Relaxed structures from a DFT study of these cases:
- pseudomorphic Zr on bare TiC(100)
- Zr (P63/mmc)

They can include metastable forms and reference structures, such as a clean host or a free molecule. Learned potentials proposed many of the starting structures, and made any amorphous part.

Whole layers (C4Ti4Zr, net moment 1.4 μB), relaxed in r2SCAN+rVV10 with the first 4 atoms held:
9
Lattice="2.5421 -1.6947 0 1.6947 2.5421 0 0 0 28.5" pbc="T T F"
Ti 0 0 2
C 2.118 0.424 2
C 0 0 4.16
Ti 2.118 0.424 4.16
Ti 0 0 6.278
C 2.118 0.424 6.323
Ti 2.118 0.424 8.364
C 0 0 8.707
Zr 2.118 0.424 11.035

Whole layers (C4Ti4Zr, net moment 1.2 μB), relaxed in r2SCAN+rVV10 with the first 4 atoms held:
9
Lattice="2.5421 -1.6947 0 1.6947 2.5421 0 0 0 28.5" pbc="T T F"
Ti 0 0 2
C 2.118 0.424 2
C 0 0 4.16
Ti 2.118 0.424 4.16
Ti 0 0 6.298
C 2.118 0.424 6.325
Ti 2.118 0.424 8.39
C 0 0 8.542
Zr 0 0 10.752

Whole layers (C4Ti4Zr, net moment 0.2 μB), relaxed in PBEsol with the first 4 atoms held:
9
Lattice="2.5421 -1.6947 0 1.6947 2.5421 0 0 0 28.5" pbc="T T F"
Ti 0 0 2
C 2.118 0.424 2
C 0 0 4.16
Ti 2.118 0.424 4.16
Ti 0 0 6.279
C 2.118 0.424 6.299
Ti 2.118 0.424 8.347
C 0 0 8.496
Zr 0 0 10.689

Whole layers (C4Ti4Zr, net moment 0.1 μB), relaxed in rev-vdW-DF2 with the first 4 atoms held:
9
Lattice="2.5421 -1.6947 0 1.6947 2.5421 0 0 0 28.5" pbc="T T F"
Ti 0 0 2
C 2.118 0.424 2
C 0 0 4.16
Ti 2.118 0.424 4.16
Ti 0 0 6.297
C 2.118 0.424 6.319
Ti 2.118 0.424 8.382
C 0 0 8.536
Zr 0 0 10.75

Whole layers (C4Ti4Zr, net moment 0.3 μB), relaxed in RPBE with the first 4 atoms held:
9
Lattice="2.5421 -1.6947 0 1.6947 2.5421 0 0 0 28.5" pbc="T T F"
Ti 0 0 2
C 2.118 0.424 2
C 0 0 4.16
Ti 2.118 0.424 4.16
Ti 0 0 6.326
C 2.118 0.424 6.353
Ti 2.118 0.424 8.442
C 0 0 8.605
Zr 0 0 10.839

Whole layers (C4Ti4Zr2, net moment 0.4 μB), relaxed in r2SCAN+rVV10 with the first 4 atoms held:
10
Lattice="2.5421 -1.6947 0 1.6947 2.5421 0 0 0 28.5" pbc="T T F"
Ti 0 0 2
C 2.118 0.424 2
C 0 0 4.16
Ti 2.118 0.424 4.16
Ti 0 0 6.287
C 2.118 0.424 6.329
Ti 2.118 0.424 8.387
C 0 0 8.552
Zr 0 0 10.876
Zr 2.118 0.424 13.091

Whole layers (C4Ti4Zr2, net moment 0.6 μB), relaxed in r2SCAN+rVV10 with the first 4 atoms held:
10
Lattice="2.5421 -1.6947 0 1.6947 2.5421 0 0 0 28.5" pbc="T T F"
Ti 0 0 2
C 2.118 0.424 2
C 0 0 4.16
Ti 2.118 0.424 4.16
Ti 0 0 6.271
C 2.118 0.424 6.333
Ti 2.118 0.424 8.358
C 0 0 8.652
Zr 2.118 0.424 11.192
Zr 0 0 13.317

Whole layers (C4Ti4Zr2, net moment 0.3 μB), relaxed in PBEsol with the first 4 atoms held:
10
Lattice="2.5421 -1.6947 0 1.6947 2.5421 0 0 0 28.5" pbc="T T F"
Ti 0 0 2
C 2.118 0.424 2
C 0 0 4.16
Ti 2.118 0.424 4.16
Ti 0 0 6.271
C 2.118 0.424 6.304
Ti 2.118 0.424 8.349
C 0 0 8.507
Zr 0 0 10.807
Zr 2.118 0.424 12.998

Whole layers (C4Ti4Zr2, net moment 0.3 μB), relaxed in rev-vdW-DF2 with the first 4 atoms held:
10
Lattice="2.5421 -1.6947 0 1.6947 2.5421 0 0 0 28.5" pbc="T T F"
Ti 0 0 2
C 2.118 0.424 2
C 0 0 4.16
Ti 2.118 0.424 4.16
Ti 0 0 6.288
C 2.118 0.424 6.324
Ti 2.118 0.424 8.386
C 0 0 8.546
Zr 0 0 10.865
Zr 2.118 0.424 13.086

Whole layers (C4Ti4Zr2, net moment 0.4 μB), relaxed in RPBE with the first 4 atoms held:
10
Lattice="2.5421 -1.6947 0 1.6947 2.5421 0 0 0 28.5" pbc="T T F"
Ti 0 0 2
C 2.118 0.424 2
C 0 0 4.16
Ti 2.118 0.424 4.16
Ti 0 0 6.317
C 2.118 0.424 6.358
Ti 2.118 0.424 8.446
C 0 0 8.618
Zr 0 0 10.967
Zr 2.118 0.424 13.23

Whole layers (C4Ti4Zr3, net moment 0.6 μB), relaxed in r2SCAN+rVV10 with the first 4 atoms held:
11
Lattice="2.5421 -1.6947 0 1.6947 2.5421 0 0 0 28.5" pbc="T T F"
Ti 0 0 2
C 2.118 0.424 2
C 0 0 4.16
Ti 2.118 0.424 4.16
Ti 0 0 6.296
C 2.118 0.424 6.327
Ti 2.118 0.424 8.393
C 0 0 8.541
Zr 0 0 10.843
Zr 2.118 0.424 13.236
Zr 0 0 15.464

Whole layers (C4Ti4Zr3, net moment 0.8 μB), relaxed in r2SCAN+rVV10 with the first 4 atoms held:
11
Lattice="2.5421 -1.6947 0 1.6947 2.5421 0 0 0 28.5" pbc="T T F"
Ti 0 0 2
C 2.118 0.424 2
C 0 0 4.16
Ti 2.118 0.424 4.16
Ti 0 0 6.28
C 2.118 0.424 6.324
Ti 2.118 0.424 8.365
C 0 0 8.701
Zr 1.271 -0.847 10.809
Zr 0.847 1.271 13.275
Zr 1.271 -0.847 15.501

Whole layers (C4Ti4Zr3, net moment 0.4 μB), relaxed in PBEsol with the first 4 atoms held:
11
Lattice="2.5421 -1.6947 0 1.6947 2.5421 0 0 0 28.5" pbc="T T F"
Ti 0 0 2
C 2.118 0.424 2
C 0 0 4.16
Ti 2.118 0.424 4.16
Ti 0 0 6.277
C 2.118 0.424 6.302
Ti 2.118 0.424 8.354
C 0 0 8.497
Zr 0 0 10.772
Zr 2.118 0.424 13.138
Zr 0 0 15.311

Whole layers (C4Ti4Zr3, net moment 0.2 μB), relaxed in rev-vdW-DF2 with the first 4 atoms held:
11
Lattice="2.5421 -1.6947 0 1.6947 2.5421 0 0 0 28.5" pbc="T T F"
Ti 0 0 2
C 2.118 0.424 2
C 0 0 4.16
Ti 2.118 0.424 4.16
Ti 0 0 6.295
C 2.118 0.424 6.322
Ti 2.118 0.424 8.39
C 0 0 8.535
Zr 0 0 10.829
Zr 2.118 0.424 13.244
Zr 0 0 15.445

Whole layers (C4Ti4Zr3, net moment 0.5 μB), relaxed in RPBE with the first 4 atoms held:
11
Lattice="2.5421 -1.6947 0 1.6947 2.5421 0 0 0 28.5" pbc="T T F"
Ti 0 0 2
C 2.118 0.424 2
C 0 0 4.16
Ti 2.118 0.424 4.16
Ti 0 0 6.325
C 2.118 0.424 6.356
Ti 2.118 0.424 8.451
C 0 0 8.606
Zr 0 0 10.922
Zr 2.118 0.424 13.431
Zr 0 0 15.685
